Relaxed crystal structures

MnRhZrO5 (R3m), relaxed in r2SCAN+U:
{"group": "R3m", "cell": {"a": 3.218, "c": 34.77}, "sites": [["Mn", "3a", 0, 0, 0], ["Rh", "3a", 0, 0, 0.2477], ["Zr", "3a", 0, 0, 0.1213], ["O", "3a", 0, 0, 0.4258], ["O", "3a", 0, 0, 0.5566], ["O", "3a", 0, 0, 0.678], ["O", "3a", 0, 0, 0.8153], ["O", "3a", 0, 0, 0.9412]]}

MnRhZrO5 (Pbam), relaxed in r2SCAN+U:
{"group": "Pbam", "cell": {"a": 6.575, "b": 8.603, "c": 6.082}, "sites": [["Zr", "4g", 0.0862, 0.172, 0], ["Rh", "4f", 0, 0.5, 0.2467], ["Mn", "4h", 0.409, 0.3327, 0.5], ["O", "4e", 0, 0, 0.2379], ["O", "4g", 0.1653, 0.4178, 0], ["O", "4h", 0.1294, 0.3937, 0.5], ["O", "8i", 0.3538, 0.2046, 0.2162]]}

GaRhZrO5 (Pbam), relaxed in r2SCAN+U:
{"group": "Pbam", "cell": {"a": 6.841, "b": 8.389, "c": 5.906}, "sites": [["Zr", "4g", 0.1229, 0.1732, 0], ["Rh", "4f", 0, 0.5, 0.2495], ["Ga", "4h", 0.3984, 0.342, 0.5], ["O", "4e", 0, 0, 0.2648], ["O", "4g", 0.1721, 0.4191, 0], ["O", "4h", 0.1384, 0.3904, 0.5], ["O", "8i", 0.3672, 0.2122, 0.2262]]}

MnRhZrO5 (P21/c), relaxed in r2SCAN+U:
{"group": "P2_1/c", "cell": {"a": 12.38, "b": 5.278, "c": 5.348, "beta": 97.33}, "sites": [["Zr", "4e", 0.0905, 0.9612, 0.788], ["Mn", "4e", 0.2951, 0.0127, 0.1962], ["Rh", "4e", 0.408, 0.5051, 0.295], ["O", "4e", 0.0256, 0.2372, 0.5194], ["O", "4e", 0.158, 0.6357, 0.6724], ["O", "4e", 0.2499, 0.3764, 0.3316], ["O", "4e", 0.3565, 0.814, 0.4711], ["O", "4e", 0.4387, 0.3488, 0.6503]]}

MnRhZrO5 (Cc), relaxed in r2SCAN+U:
{"group": "Ic", "cell": {"a": 10.564, "b": 5.07, "c": 7.091, "beta": 106.55}, "sites": [["Rh", "4a", 0, -0.0057, 0], ["Zr", "4a", 0.1458, 0.4842, 0.9002], ["Mn", "4a", 0.871, 0.5062, 0.1129], ["O", "4a", -0.0049, 0.8021, 0.2477], ["O", "4a", 0.092, 0.3211, 0.1362], ["O", "4a", 0.9175, 0.646, 0.8787], ["O", "4a", 0.1826, 0.8228, 0.0476], ["O", "4a", 0.8261, 0.1715, 0.983]]}

MnRhZrO5 (Cc), relaxed in r2SCAN+U:
{"group": "Cc", "cell": {"a": 13.002, "b": 5.12, "c": 5.557, "beta": 104.41}, "sites": [["Zr", "4a", 0, 0.2453, 0], ["Mn", "4a", 0.1944, 0.2497, 0.4467], ["Rh", "4a", 0.3065, 0.7547, 0.5893], ["O", "4a", 0.0568, 0.0875, 0.3566], ["O", "4a", 0.1592, 0.6066, 0.6023], ["O", "4a", 0.2541, 0.07, 0.749], ["O", "4a", 0.3411, 0.6003, 0.9464], ["O", "4a", 0.4542, 0.0866, 0.1505]]}

MnRhZrO5 (P21/c), relaxed in r2SCAN+U:
{"group": "P2_1/c", "cell": {"a": 13.171, "b": 5.066, "c": 5.313, "beta": 96.86}, "sites": [["Zr", "4e", 0.0892, 0.967, 0.7862], ["Rh", "4e", 0.2937, 0.0114, 0.168], ["Mn", "4e", 0.4138, 0.5047, 0.2821], ["O", "4e", 0.0204, 0.2428, 0.5214], ["O", "4e", 0.1586, 0.6508, 0.6542], ["O", "4e", 0.2363, 0.333, 0.3324], ["O", "4e", 0.3576, 0.798, 0.4805], ["O", "4e", 0.4355, 0.3289, 0.6247]]}

MnRhZrO5 (P21/c), relaxed in r2SCAN+U:
{"group": "P2_1/c", "cell": {"a": 25.018, "b": 5.241, "c": 5.363, "beta": 97.6}, "sites": [["Zr", "4e", 0.0564, 0.0401, 0.2018], ["Zr", "4e", 0.1471, 0.9598, 0.7753], ["Mn", "4e", 0.249, 0.0132, 0.1821], ["Rh", "4e", 0.3046, 0.5028, 0.2849], ["Mn", "4e", 0.3954, 0.5016, 0.6903], ["Rh", "4e", 0.4536, 0.0012, 0.7964], ["O", "4e", 0.0149, 0.3371, 0.3401], ["O", "4e", 0.09, 0.7562, 0.4641], ["O", "4e", 0.113, 0.2363, 0.5062], ["O", "4e", 0.1812, 0.6349, 0.6588], ["O", "4e", 0.2259, 0.3763, 0.3198], ["O", "4e", 0.2794, 0.8152, 0.4599], ["O", "4e", 0.3206, 0.3481, 0.6399], ["O", "4e", 0.3802, 0.8538, 0.8438], ["O", "4e", 0.4244, 0.3099, 0.9753], ["O", "4e", 0.4702, 0.8518, 0.1533]]}

MnRhZrO5 (P21/c), relaxed in r2SCAN+U:
{"group": "P2_1/c", "cell": {"a": 24.75, "b": 5.251, "c": 5.324, "beta": 93.57}, "sites": [["Zr", "4e", 0.0566, 0.0399, 0.1837], ["Zr", "4e", 0.1479, 0.9595, 0.7281], ["Mn", "4e", 0.2498, 0.0148, 0.0992], ["Rh", "4e", 0.3074, 0.5029, 0.1783], ["Mn", "4e", 0.3928, 0.4944, 0.7177], ["Rh", "4e", 0.4543, -0.0001, 0.6681], ["O", "4e", 0.0154, 0.341, 0.3314], ["O", "4e", 0.0904, 0.756, 0.4353], ["O", "4e", 0.1136, 0.2358, 0.4692], ["O", "4e", 0.1817, 0.634, 0.6022], ["O", "4e", 0.2278, 0.3777, 0.2514], ["O", "4e", 0.2806, 0.8168, 0.3636], ["O", "4e", 0.322, 0.3532, 0.5395], ["O", "4e", 0.3791, 0.8666, 0.5711], ["O", "4e", 0.4265, 0.3076, 0.4617], ["O", "4e", 0.4691, 0.8527, 0.3242]]}

MnRhZrO5 (P-1), relaxed in r2SCAN+U:
{"group": "P-1", "cell": {"a": 25.105, "b": 5.234, "c": 5.365, "alpha": 89.97, "beta": 96.87, "gamma": 89.82}, "sites": [["Zr", "2i", 0.0561, 0.0392, 0.1984], ["Zr", "2i", 0.0561, 0.4592, 0.6981], ["Zr", "2i", 0.1464, 0.9573, 0.7669], ["Zr", "2i", 0.1466, 0.5379, 0.2663], ["Mn", "2i", 0.2481, 0.0094, 0.1694], ["Mn", "2i", 0.2473, 0.48, 0.6673], ["Rh", "2i", 0.3042, 0.5011, 0.2687], ["Rh", "2i", 0.3031, 0.9895, 0.7682], ["Mn", "2i", 0.3914, 0.5009, 0.6971], ["Rh", "2i", 0.3957, 0.9983, 0.1694], ["Mn", "2i", 0.4579, -0.0012, 0.7733], ["Rh", "2i", 0.4525, 0.4981, 0.3025], ["O", "2i", 0.0148, 0.3362, 0.3397], ["O", "2i", 0.0148, 0.1633, 0.8396], ["O", "2i", 0.0895, 0.7544, 0.458], ["O", "2i", 0.0897, 0.7427, 0.9586], ["O", "2i", 0.1125, 0.2343, 0.4993], ["O", "2i", 0.1125, 0.2621, -0.0006], ["O", "2i", 0.18, 0.6314, 0.6486], ["O", "2i", 0.1804, 0.8628, 0.1488], ["O", "2i", 0.2252, 0.3729, 0.3046], ["O", "2i", 0.225, 0.1189, 0.8072], ["O", "2i", 0.2779, 0.8103, 0.4456], ["O", "2i", 0.2786, 0.6789, 0.9444], ["O", "2i", 0.3172, 0.3412, 0.6207], ["O", "2i", 0.3195, 0.1487, 0.1206], ["O", "2i", 0.3788, 0.8543, 0.8209], ["O", "2i", 0.3789, 0.6546, 0.3255], ["O", "2i", 0.425, 0.2999, 0.9899], ["O", "2i", 0.4233, 0.2003, 0.4824], ["O", "2i", 0.469, 0.8416, 0.147], ["O", "2i", 0.4721, 0.6471, 0.647]]}

ZrO2 (P42/mnm), relaxed in r2SCAN+U:
{"group": "P4_2/mnm", "cell": {"a": 4.868, "c": 3.257}, "sites": [["Zr", "2a", 0, 0, 0], ["O", "4f", 0.3058, 0.3058, 0]]}
